Relaxed structures: P63/mmc Ru(10-10) on Cmcm YSi(010)

7 cells of Ru(10-10) on 5 of YSi(010), with [0001] along [100]; the film is strained by +1.5% and +0.2% in the plane and −0.4% along its normal. The learned potential PET-MAD placed the film on the substrate, for up to three pairs of terminations. DFT then relaxed up to 6 Å on each side of the interface, with the rest of the substrate held and the rest of the film rigid, and the same atoms of each slab alone.

The interface (Ru70Si30Y30), relaxed in r2SCAN+rVV10:
130
Lattice="0 4.2762 0 -19.1842 0 0 0 0 38.4" pbc="T T F"
Y -16.315 0.006 6.631
Y -12.478 0.006 6.631
Y -8.641 0.006 6.631
Y -4.804 0.006 6.631
Y -0.968 0.006 6.631
Si -18.233 2.142 7.233
Si -14.396 2.142 7.233
Si -10.559 2.142 7.233
Si -6.722 2.142 7.233
Si -2.885 2.142 7.233
Si -16.312 2.14 8.81
Si -12.475 2.14 8.81
Si -8.638 2.14 8.81
Si -4.802 2.14 8.81
Si -0.965 2.14 8.81
Y -18.228 0 9.518
Y -14.391 0 9.518
Y -10.554 0 9.518
Y -6.717 0 9.518
Y -2.881 0 9.518
Y -16.307 2.138 11.812
Y -12.47 2.138 11.812
Y -8.633 2.138 11.812
Y -4.796 2.138 11.812
Y -0.959 2.138 11.812
Si -18.225 0 12.492
Si -14.388 0 12.492
Si -10.551 0 12.492
Si -6.715 0 12.492
Si -2.878 0 12.492
Si -16.307 0 14.087
Si -12.47 0 14.087
Si -8.633 0 14.087
Si -4.796 0 14.087
Si -0.959 0 14.087
Y -18.225 2.138 14.767
Y -14.388 2.138 14.767
Y -10.551 2.138 14.767
Y -6.715 2.138 14.767
Y -2.878 2.138 14.767
Y -16.302 0 17.032
Y -4.798 0 17.03
Y -12.455 0 17.093
Y -8.643 0 17.079
Y -0.96 0 17.168
Si -18.211 2.138 17.734
Si -14.365 2.138 17.697
Si -6.732 2.138 17.689
Si -2.892 2.138 17.736
Si -10.548 2.138 17.775
Si -16.268 2.138 19.254
Si -4.837 2.138 19.253
Si -12.477 2.138 19.407
Si -8.607 2.138 19.372
Si -0.966 2.138 19.67
Y -18.137 0 20.008
Y -14.402 0 20.009
Y -10.532 0 20.024
Y -6.699 0 20.007
Y -2.976 0 20.007
Ru -16.084 2.138 21.683
Ru -5.056 2.138 21.682
Ru -13.248 2.138 21.783
Ru -7.905 2.138 21.762
Ru -18.835 2.138 21.898
Ru -2.306 2.138 21.899
Ru -10.579 2.138 21.965
Ru -0.979 0 22.625
Ru -17.389 0 22.684
Ru -14.701 0 22.687
Ru -11.979 0 22.655
Ru -9.166 0 22.66
Ru -6.449 0 22.685
Ru -3.756 0 22.682
Ru -14.689 2.138 24.127
Ru -6.459 2.138 24.122
Ru -17.41 2.138 24.153
Ru -11.95 2.138 24.165
Ru -9.197 2.138 24.163
Ru -3.736 2.138 24.152
Ru -0.981 2.138 24.156
Ru -18.789 0 24.905
Ru -16.047 0 24.923
Ru -13.323 0 24.917
Ru -10.573 0 24.899
Ru -7.823 0 24.916
Ru -5.1 0 24.92
Ru -2.357 0 24.904
Ru -18.792 2.138 26.48
Ru -16.05 2.138 26.492
Ru -13.32 2.138 26.491
Ru -10.573 2.138 26.475
Ru -7.825 2.138 26.491
Ru -5.096 2.138 26.49
Ru -2.353 2.138 26.479
Ru -17.424 0 27.227
Ru -14.684 0 27.227
Ru -11.943 0 27.227
Ru -9.203 0 27.227
Ru -6.462 0 27.227
Ru -3.721 0 27.227
Ru -0.981 0 27.227
Ru -17.424 2.137 28.814
Ru -14.684 2.137 28.814
Ru -11.943 2.137 28.814
Ru -9.203 2.137 28.814
Ru -6.462 2.137 28.814
Ru -3.721 2.137 28.814
Ru -0.981 2.137 28.814
Ru -18.795 4.276 29.573
Ru -16.055 4.276 29.573
Ru -13.314 4.276 29.573
Ru -10.574 4.276 29.573
Ru -7.833 4.276 29.573
Ru -5.092 4.276 29.573
Ru -2.352 4.276 29.573
Ru -18.792 2.135 31.097
Ru -16.052 2.135 31.097
Ru -13.311 2.135 31.097
Ru -10.57 2.135 31.097
Ru -7.83 2.135 31.097
Ru -5.089 2.135 31.097
Ru -2.349 2.135 31.097
Ru -17.423 4.273 31.743
Ru -14.683 4.273 31.743
Ru -11.942 4.273 31.743
Ru -9.201 4.273 31.743
Ru -6.461 4.273 31.743
Ru -3.72 4.273 31.743
Ru -0.98 4.273 31.743

The strained slab of P63/mmc Ru(10-10) alone (Ru70), relaxed in r2SCAN+rVV10:
70
Lattice="0 4.2762 0 -19.1842 0 0 0 0 23.04" pbc="T T F"
Ru -18.788 2.139 6.607
Ru -16.047 2.139 6.607
Ru -13.307 2.139 6.607
Ru -10.566 2.139 6.607
Ru -7.826 2.139 6.607
Ru -5.085 2.139 6.607
Ru -2.345 2.139 6.607
Ru -17.418 0 7.287
Ru -14.677 0 7.287
Ru -11.936 0 7.287
Ru -9.196 0 7.287
Ru -6.455 0 7.287
Ru -3.715 0 7.287
Ru -0.974 0 7.287
Ru -17.418 2.139 8.819
Ru -14.677 2.139 8.819
Ru -11.937 2.139 8.819
Ru -9.196 2.139 8.819
Ru -6.455 2.139 8.819
Ru -3.715 2.139 8.819
Ru -0.974 2.139 8.819
Ru -18.788 0 9.568
Ru -16.047 0 9.568
Ru -13.307 0 9.568
Ru -10.566 0 9.568
Ru -7.826 0 9.568
Ru -5.085 0 9.568
Ru -2.345 0 9.568
Ru -18.788 2.139 11.151
Ru -16.047 2.139 11.151
Ru -13.307 2.139 11.151
Ru -10.566 2.139 11.151
Ru -7.825 2.139 11.151
Ru -5.085 2.139 11.151
Ru -2.344 2.139 11.151
Ru -17.418 0.001 11.889
Ru -14.677 0.001 11.889
Ru -11.936 0.001 11.889
Ru -9.196 0.001 11.889
Ru -6.455 0.001 11.889
Ru -3.715 0.001 11.889
Ru -0.974 0.001 11.889
Ru -17.418 2.137 13.476
Ru -14.677 2.137 13.476
Ru -11.937 2.137 13.476
Ru -9.196 2.137 13.476
Ru -6.455 2.137 13.476
Ru -3.715 2.137 13.476
Ru -0.974 2.137 13.476
Ru -18.789 0 14.235
Ru -16.048 0 14.235
Ru -13.307 0 14.235
Ru -10.567 0 14.235
Ru -7.826 0 14.235
Ru -5.086 0 14.235
Ru -2.345 0 14.235
Ru -18.786 2.136 15.758
Ru -16.045 2.136 15.758
Ru -13.304 2.136 15.758
Ru -10.564 2.136 15.758
Ru -7.823 2.136 15.758
Ru -5.083 2.136 15.758
Ru -2.342 2.136 15.758
Ru -17.417 4.274 16.404
Ru -14.676 4.274 16.404
Ru -11.935 4.274 16.404
Ru -9.195 4.274 16.404
Ru -6.454 4.274 16.404
Ru -3.714 4.274 16.404
Ru -0.973 4.274 16.404
